Relaxed crystal structures

Ge2Te (P-3m1), relaxed in r2SCAN+D4:
{"group": "P-3m1", "cell": {"a": 4.135, "c": 16.025}, "sites": [["Te", "1a", 0, 0, 0], ["Ge", "2d", "1/3", "2/3", 0.1106], ["Te", "2d", "1/3", "2/3", 0.7873], ["Ge", "2d", "1/3", "2/3", 0.6239], ["Ge", "2c", 0, 0, 0.4232]]}

Ge2As4Te3 (P-3m1), relaxed in r2SCAN+D4:
{"group": "P-3m1", "cell": {"a": 3.913, "c": 17.881}, "sites": [["Te", "1a", 0, 0, 0], ["As", "2d", "1/3", "2/3", 0.1064], ["Te", "2d", "1/3", "2/3", 0.8022], ["As", "2d", "1/3", "2/3", 0.3721], ["Ge", "2c", 0, 0, 0.4318]]}
